Relaxed structures from a DFT study of the etch step (*NH)(*O)2SiF + HF(g) + H2O(g) → (*O)2SiF2···*NH2 + H2O(g) (HF adding across the Si-N back bond, with H2O as the proton's relay; NH in place of one of the site's O neighbours) on α-cristobalite SiO2(101) with 4.9 single silanols per nm²

They can include metastable forms and reference structures, such as a clean host or a free molecule. Learned potentials proposed many of the starting structures, and made any amorphous part.

A slab (F2H19NO63Si32), relaxed in r2SCAN+rVV10 with the first 40 atoms held:
117
Lattice="12.8567 0 0 -2.0524 12.6918 0 0 0 25" pbc="T T F"
H 7.08 2.814 6
H 3.353 5.987 6
H -0.375 9.16 6
H 8.755 12.333 6
H 1.73 0.184 6.474
H 10.859 3.357 6.474
H 7.132 6.53 6.474
H 3.405 9.703 6.474
O 5.86 1.102 7.332
O 2.133 4.275 7.332
O 11.262 7.448 7.332
O 7.535 10.621 7.332
Si 6.589 2.542 7.355
Si 2.862 5.715 7.355
Si -0.866 8.888 7.355
Si 8.264 12.061 7.355
Si 2.254 0.295 7.843
O 9.267 0.518 7.774
Si 11.383 3.467 7.843
O 5.539 3.691 7.774
Si 7.656 6.64 7.843
O 1.812 6.864 7.774
Si 3.929 9.813 7.843
O 10.941 10.037 7.774
O 0 2.816 7.898
O 9.129 5.989 7.898
O 5.402 9.162 7.898
O 1.675 12.335 7.898
Si 5.232 0.017 8.345
O 2.383 1.84 8.29
Si 1.505 3.19 8.345
O 11.512 5.013 8.29
Si 10.634 6.363 8.345
O 7.785 8.186 8.29
Si 6.907 9.536 8.345
O 4.058 11.358 8.29
O 7.806 2.577 8.414
O 4.078 5.75 8.414
O 0.351 8.923 8.414
O 9.481 12.096 8.414
Si 9.105 1.718 8.854
O 10.408 2.672 8.866
Si 5.377 4.891 8.852
O 6.679 5.847 8.864
Si 1.649 8.064 8.856
O 2.953 9.02 8.862
Si 10.778 11.237 8.851
O -0.774 12.192 8.864
O 5.224 0.653 9.828
O 1.545 3.881 9.797
O 10.669 7.028 9.812
O 6.93 10.166 9.828
O 10.56 10.664 10.343
O 8.921 1.148 10.366
O 5.208 4.294 10.351
O 1.456 7.494 10.354
O 0.218 2.176 11.238
O 9.171 5.423 11.222
Si 4.602 0.416 11.296
Si 0.924 3.631 11.256
Si 10.001 6.813 11.257
O 5.517 8.514 11.304
Si 6.286 9.932 11.285
O 1.792 11.686 11.34
O -0.141 4.789 11.612
O 9.011 8.037 11.601
O 5.258 11.143 11.596
O 3.603 1.627 11.673
Si 9.501 1.413 11.859
Si 5.718 4.519 11.871
Si 1.955 7.693 11.887
Si -1.755 10.862 11.858
O -0.304 10.186 12.013
O 10.979 0.812 12.087
O 9.625 3 12.144
O 7.192 3.903 12.132
O 3.425 7.058 12.081
O 5.816 6.08 12.235
O -1.58 12.427 12.217
O 2.122 3.713 12.338
Si 8.738 4.334 12.339
O 2.077 9.25 12.282
O 5.826 0.456 12.362
Si 12.538 1.131 12.358
O 11.163 6.789 12.38
Si 4.958 7.444 12.397
O 7.455 10.005 12.4
Si 1.206 10.607 12.412
Si -0.375 5.926 12.746
Si 5.079 12.277 12.725
Si 3.371 2.791 12.781
O 0.907 6.902 12.837
Si 8.777 9.144 12.763
O 4.723 3.704 12.872
O 10.048 10.139 12.851
N 8.467 0.619 12.983
H 9 0.319 13.795
O -0.107 1.785 13.832
O 8.962 4.951 13.827
O 5.083 8.035 13.893
O 1.193 11.215 13.901
F 4.832 11.572 14.121
H 0.797 1.759 14.181
H 7.227 1.864 14.183
O 2.935 2.191 14.214
H 9.873 4.939 14.155
O -0.758 5.22 14.164
H 5.96 8.222 14.245
O 8.431 8.431 14.18
H 6.074 2.874 14.275
H 1.946 11.652 14.316
H -0.302 4.407 14.401
H 8.854 7.594 14.392
H 3.511 1.542 14.664
O 6.528 2.183 14.781
H 5.538 1.168 15.074
F 4.759 0.562 15.24

A slab (F2H19NO63Si32), relaxed in r2SCAN+rVV10 with the first 40 atoms held:
117
Lattice="12.8567 0 0 -2.0524 12.6918 0 0 0 25" pbc="T T F"
H 7.08 2.814 6
H 3.353 5.987 6
H -0.375 9.16 6
H 8.755 12.333 6
H 1.73 0.184 6.474
H 10.859 3.357 6.474
H 7.132 6.53 6.474
H 3.405 9.703 6.474
O 5.86 1.102 7.332
O 2.133 4.275 7.332
O 11.262 7.448 7.332
O 7.535 10.621 7.332
Si 6.589 2.542 7.355
Si 2.862 5.715 7.355
Si -0.866 8.888 7.355
Si 8.264 12.061 7.355
Si 2.254 0.295 7.843
O 9.267 0.518 7.774
Si 11.383 3.467 7.843
O 5.539 3.691 7.774
Si 7.656 6.64 7.843
O 1.812 6.864 7.774
Si 3.929 9.813 7.843
O 10.941 10.037 7.774
O 0 2.816 7.898
O 9.129 5.989 7.898
O 5.402 9.162 7.898
O 1.675 12.335 7.898
Si 5.232 0.017 8.345
O 2.383 1.84 8.29
Si 1.505 3.19 8.345
O 11.512 5.013 8.29
Si 10.634 6.363 8.345
O 7.785 8.186 8.29
Si 6.907 9.536 8.345
O 4.058 11.358 8.29
O 7.806 2.577 8.414
O 4.078 5.75 8.414
O 0.351 8.923 8.414
O 9.481 12.096 8.414
Si 9.105 1.717 8.854
O 10.407 2.672 8.865
Si 5.377 4.891 8.852
O 6.679 5.847 8.864
Si 1.649 8.064 8.856
O 2.953 9.02 8.863
Si 10.778 11.237 8.85
O -0.774 12.192 8.864
O 5.225 0.655 9.828
O 1.544 3.881 9.797
O 10.665 7.027 9.814
O 6.929 10.169 9.827
O 10.562 10.662 10.341
O 8.922 1.14 10.362
O 5.211 4.293 10.351
O 1.459 7.494 10.354
O 0.209 2.188 11.243
O 9.165 5.434 11.236
Si 4.601 0.422 11.295
Si 0.921 3.639 11.257
Si 9.999 6.822 11.262
O 5.516 8.519 11.304
Si 6.284 9.939 11.283
O 1.789 11.694 11.341
O -0.138 4.803 11.611
O 9.016 8.051 11.605
O 5.256 11.15 11.594
O 3.604 1.636 11.669
Si 9.502 1.412 11.854
Si 5.719 4.521 11.871
Si 1.959 7.698 11.885
Si -1.751 10.869 11.854
O -0.303 10.189 12.015
O 10.979 0.809 12.089
O 9.627 3.001 12.123
O 7.192 3.903 12.137
O 3.428 7.062 12.083
O 5.818 6.083 12.229
O -1.573 12.435 12.202
O 2.12 3.718 12.34
Si 8.74 4.331 12.343
O 2.083 9.258 12.274
O 5.824 0.461 12.362
Si 12.537 1.133 12.358
O 11.163 6.798 12.383
Si 4.962 7.447 12.396
O 7.453 10.014 12.398
Si 1.208 10.611 12.411
Si -0.373 5.938 12.747
Si 5.078 12.283 12.724
Si 3.371 2.797 12.779
O 0.909 6.914 12.839
Si 8.777 9.161 12.764
O 4.721 3.711 12.873
O 10.049 10.154 12.851
N 8.466 0.624 12.982
H 9 0.323 13.793
O -0.107 1.773 13.837
O 8.969 4.922 13.838
O 5.092 8.036 13.893
O 1.197 11.213 13.902
F 4.832 11.577 14.119
H 0.8 1.755 14.179
H 7.228 1.868 14.188
O 2.935 2.192 14.211
H 9.882 4.921 14.159
O -0.755 5.236 14.167
H 5.972 8.213 14.244
O 8.422 8.461 14.185
H 6.074 2.877 14.279
H 1.954 11.644 14.317
H -0.267 4.45 14.432
H 8.918 7.686 14.461
H 3.511 1.543 14.66
O 6.526 2.184 14.784
H 5.534 1.167 15.079
F 4.756 0.562 15.244

A slab (F2H19NO63Si32), relaxed in r2SCAN+rVV10 with the first 40 atoms held:
117
Lattice="12.8567 0 0 -2.0524 12.6918 0 0 0 25" pbc="T T F"
H 7.08 2.814 6
H 3.353 5.987 6
H -0.375 9.16 6
H 8.755 12.333 6
H 1.73 0.184 6.474
H 10.859 3.357 6.474
H 7.132 6.53 6.474
H 3.405 9.703 6.474
O 5.86 1.102 7.332
O 2.133 4.275 7.332
O 11.262 7.448 7.332
O 7.535 10.621 7.332
Si 6.589 2.542 7.355
Si 2.862 5.715 7.355
Si -0.866 8.888 7.355
Si 8.264 12.061 7.355
Si 2.254 0.295 7.843
O 9.267 0.518 7.774
Si 11.383 3.467 7.843
O 5.539 3.691 7.774
Si 7.656 6.64 7.843
O 1.812 6.864 7.774
Si 3.929 9.813 7.843
O 10.941 10.037 7.774
O 0 2.816 7.898
O 9.129 5.989 7.898
O 5.402 9.162 7.898
O 1.675 12.335 7.898
Si 5.232 0.017 8.345
O 2.383 1.84 8.29
Si 1.505 3.19 8.345
O 11.512 5.013 8.29
Si 10.634 6.363 8.345
O 7.785 8.186 8.29
Si 6.907 9.536 8.345
O 4.058 11.358 8.29
O 7.806 2.577 8.414
O 4.078 5.75 8.414
O 0.351 8.923 8.414
O 9.481 12.096 8.414
Si 10.78 11.237 8.85
Si 9.105 1.716 8.855
O 10.407 2.671 8.865
Si 5.376 4.891 8.852
O 6.679 5.846 8.865
Si 1.648 8.065 8.853
O 2.954 9.019 8.863
O -0.773 12.193 8.863
O 5.231 0.65 9.83
O 1.553 3.884 9.794
O 10.649 7.02 9.818
O 6.948 10.157 9.83
O 10.576 10.663 10.341
O 8.923 1.137 10.364
O 5.192 4.306 10.353
O 1.441 7.501 10.351
O 0.228 2.172 11.221
Si 4.626 0.399 11.302
Si 0.935 3.625 11.253
O 9.191 5.421 11.278
Si 10.014 6.817 11.285
O 5.522 8.498 11.294
Si 6.316 9.907 11.286
O 1.833 11.661 11.346
O -0.127 4.779 11.618
O 9.028 8.04 11.642
O 5.275 11.111 11.595
O 3.62 1.597 11.696
Si -1.726 10.866 11.85
Si 9.516 1.397 11.853
Si 5.721 4.5 11.87
Si 1.961 7.673 11.875
O 3.436 7.032 12.025
O -0.276 10.179 12.001
O 10.997 0.795 12.066
O 9.629 2.982 12.142
O 7.192 3.866 12.084
O -1.542 12.433 12.199
Si 12.553 1.124 12.341
O 2.137 3.693 12.331
O 5.823 6.056 12.269
O 2.105 9.226 12.304
O 5.858 0.437 12.36
Si 8.728 4.307 12.355
O 11.203 6.794 12.376
Si 4.964 7.418 12.371
O 7.467 9.971 12.413
Si 1.231 10.588 12.415
Si 5.107 12.251 12.716
Si 3.38 2.774 12.788
Si -0.357 5.913 12.758
O 0.937 6.88 12.843
Si 8.82 9.157 12.807
O 4.733 3.684 12.877
O 10.076 10.169 12.85
N 8.496 0.584 12.985
H 9.046 0.267 13.779
O -0.104 1.782 13.815
O 8.841 4.856 13.871
O 5.199 7.966 13.882
O 1.227 11.186 13.908
F 4.852 11.512 14.101
H 0.796 1.756 14.174
H 7.257 1.837 14.203
O 2.937 2.187 14.225
H 9.715 5.068 14.22
O -0.723 5.209 14.176
H 4.761 8.772 14.166
H 6.109 2.856 14.291
O 8.681 8.513 14.278
H 1.939 11.714 14.291
H -0.336 4.349 14.368
H 7.874 8.031 14.48
H 3.51 1.538 14.675
O 6.541 2.144 14.787
H 5.552 1.14 15.047
F 4.772 0.527 15.206

A slab (F2H17NO62Si32), relaxed in r2SCAN+rVV10 with the first 40 atoms held:
114
Lattice="12.8567 0 0 -2.0524 12.6918 0 0 0 25" pbc="T T F"
H 7.08 2.814 6
H 3.353 5.987 6
H -0.375 9.16 6
H 8.755 12.333 6
H 1.73 0.184 6.474
H 10.859 3.357 6.474
H 7.132 6.53 6.474
H 3.405 9.703 6.474
O 5.86 1.102 7.332
O 2.133 4.275 7.332
O 11.262 7.448 7.332
O 7.535 10.621 7.332
Si 6.589 2.542 7.355
Si 2.862 5.715 7.355
Si -0.866 8.888 7.355
Si 8.264 12.061 7.355
Si 2.254 0.295 7.843
O 9.267 0.518 7.774
Si 11.383 3.467 7.843
O 5.539 3.691 7.774
Si 7.656 6.64 7.843
O 1.812 6.864 7.774
Si 3.929 9.813 7.843
O 10.941 10.037 7.774
O 0 2.816 7.898
O 9.129 5.989 7.898
O 5.402 9.162 7.898
O 1.675 12.335 7.898
Si 5.232 0.017 8.345
O 2.383 1.84 8.29
Si 1.505 3.19 8.345
O 11.512 5.013 8.29
Si 10.634 6.363 8.345
O 7.785 8.186 8.29
Si 6.907 9.536 8.345
O 4.058 11.358 8.29
O 7.806 2.577 8.414
O 4.078 5.75 8.414
O 0.351 8.923 8.414
O 9.481 12.096 8.414
Si 9.107 1.725 8.837
Si 5.374 4.892 8.845
O 10.409 2.676 8.865
O 6.68 5.842 8.864
Si 1.649 8.062 8.855
O 2.951 9.02 8.862
Si 10.775 11.238 8.854
O -0.774 12.187 8.864
O 5.282 0.636 9.839
O 1.524 3.829 9.822
O 10.715 7.002 9.82
O 6.937 10.138 9.847
O 5.16 4.28 10.324
O 1.461 7.46 10.338
O 8.917 1.182 10.352
O 10.509 10.708 10.356
O 0.052 2.167 11.23
O 9.09 5.497 11.207
Si 4.606 0.404 11.285
Si 0.851 3.581 11.26
Si 10.035 6.816 11.262
Si 6.346 9.987 11.343
O 1.774 11.682 11.257
O 5.453 8.634 11.405
O 3.586 1.626 11.574
O -0.184 4.766 11.597
O 9.1 8.083 11.568
O 5.571 11.355 11.694
Si 9.422 1.526 11.835
Si 5.635 4.528 11.847
Si 1.922 7.674 11.879
Si 11.05 10.908 11.87
O -0.339 10.283 11.968
O 9.585 3.11 12.124
O 7.114 3.871 12.071
O 3.407 7.088 12.11
O 10.818 0.825 12.208
O 5.786 6.1 12.156
Si 8.629 4.408 12.289
O 1.965 9.231 12.255
Si 1.186 10.629 12.348
O -1.703 12.471 12.275
Si 12.396 1.16 12.393
O 2.016 3.586 12.38
O 11.148 6.71 12.423
Si 4.941 7.47 12.42
O 5.726 0.446 12.462
O 7.505 9.923 12.467
Si 3.343 2.733 12.732
O 4.608 3.747 12.827
Si -0.367 5.866 12.781
O 0.885 6.879 12.824
Si 8.844 9.099 12.798
O 10.07 10.146 12.9
N 8.181 0.975 12.957
H 7.491 1.726 13.013
Si 4.807 12.046 12.951
F 3.782 10.804 13.255
O 8.805 5.117 13.746
O -0.249 1.87 13.846
O 1.206 11.305 13.835
H 8.597 0.907 13.884
O 5.108 7.919 13.963
O 3.026 1.989 14.145
H 3.262 1.056 14.214
H 0.656 1.881 14.188
H -0.6 4.188 14.231
O -0.527 5.148 14.218
O 8.576 8.301 14.184
H 8.98 7.432 14.28
H 5.983 8.172 14.272
H 2.035 11.13 14.295
H 8.482 4.674 14.533
F 5.289 12.025 14.49

A slab (F2H17NO62Si32), relaxed in r2SCAN+rVV10 with the first 40 atoms held:
114
Lattice="12.8567 0 0 -2.0524 12.6918 0 0 0 25" pbc="T T F"
H 7.08 2.814 6
H 3.353 5.987 6
H -0.375 9.16 6
H 8.755 12.333 6
H 1.73 0.184 6.474
H 10.859 3.357 6.474
H 7.132 6.53 6.474
H 3.405 9.703 6.474
O 5.86 1.102 7.332
O 2.133 4.275 7.332
O 11.262 7.448 7.332
O 7.535 10.621 7.332
Si 6.589 2.542 7.355
Si 2.862 5.715 7.355
Si -0.866 8.888 7.355
Si 8.264 12.061 7.355
Si 2.254 0.295 7.843
O 9.267 0.518 7.774
Si 11.383 3.467 7.843
O 5.539 3.691 7.774
Si 7.656 6.64 7.843
O 1.812 6.864 7.774
Si 3.929 9.813 7.843
O 10.941 10.037 7.774
O 0 2.816 7.898
O 9.129 5.989 7.898
O 5.402 9.162 7.898
O 1.675 12.335 7.898
Si 5.232 0.017 8.345
O 2.383 1.84 8.29
Si 1.505 3.19 8.345
O 11.512 5.013 8.29
Si 10.634 6.363 8.345
O 7.785 8.186 8.29
Si 6.907 9.536 8.345
O 4.058 11.358 8.29
O 7.806 2.577 8.414
O 4.078 5.75 8.414
O 0.351 8.923 8.414
O 9.481 12.096 8.414
Si 9.106 1.724 8.835
Si 1.646 8.063 8.849
O 10.409 2.674 8.865
Si 5.378 4.895 8.85
O 6.68 5.848 8.862
O 2.952 9.016 8.863
Si 10.774 11.235 8.856
O -0.774 12.187 8.864
O 1.499 3.806 9.835
O 10.726 7.015 9.809
O 6.957 10.149 9.84
O 5.287 0.618 9.85
O 8.903 1.164 10.34
O 1.42 7.466 10.328
O 5.193 4.333 10.353
O 10.52 10.682 10.351
O 9.108 5.491 11.192
Si 10.041 6.817 11.242
O 1.768 11.66 11.249
Si 4.613 0.376 11.299
O 0.057 2.16 11.306
Si 0.856 3.573 11.296
O 5.433 8.643 11.341
Si 6.35 9.983 11.323
O 9.089 8.074 11.535
O 3.618 1.612 11.603
O -0.165 4.769 11.643
O 5.588 11.355 11.687
Si 9.425 1.503 11.818
Si 5.671 4.559 11.882
Si 1.925 7.662 11.852
Si 11.052 10.874 11.87
O 3.415 7.063 12.006
O -0.335 10.245 11.984
O 9.609 3.083 12.092
O 7.154 3.924 12.104
O 10.802 0.764 12.176
Si 8.695 4.401 12.305
O 5.799 6.131 12.253
O 2.002 9.218 12.252
Si 1.19 10.604 12.343
O -1.71 12.435 12.265
Si 12.374 1.116 12.426
O 2.05 3.58 12.385
O 11.16 6.733 12.395
Si 4.925 7.494 12.376
O 5.717 0.37 12.494
O 7.488 9.887 12.466
Si 3.378 2.734 12.751
O 4.64 3.754 12.832
Si -0.362 5.899 12.797
O 0.921 6.873 12.832
Si 8.836 9.068 12.78
N 8.152 0.994 12.937
H 7.463 1.75 12.925
O 10.071 10.098 12.896
Si 4.867 12.047 12.967
F 3.893 10.742 13.332
O 9.003 4.941 13.804
O 1.24 11.277 13.829
H 8.546 1.007 13.878
O 12.494 1.737 13.913
O 5.12 8.033 13.897
H 8.85 5.871 14.016
O 8.639 8.183 14.135
H 4.71 8.889 14.076
H 3.264 1.069 14.241
H 0.506 1.989 14.246
O 3.095 2.015 14.18
O -0.519 5.263 14.27
H 2.088 11.137 14.264
H 11.507 4.819 14.465
F 5.41 11.994 14.489
H 7.776 8.267 14.553
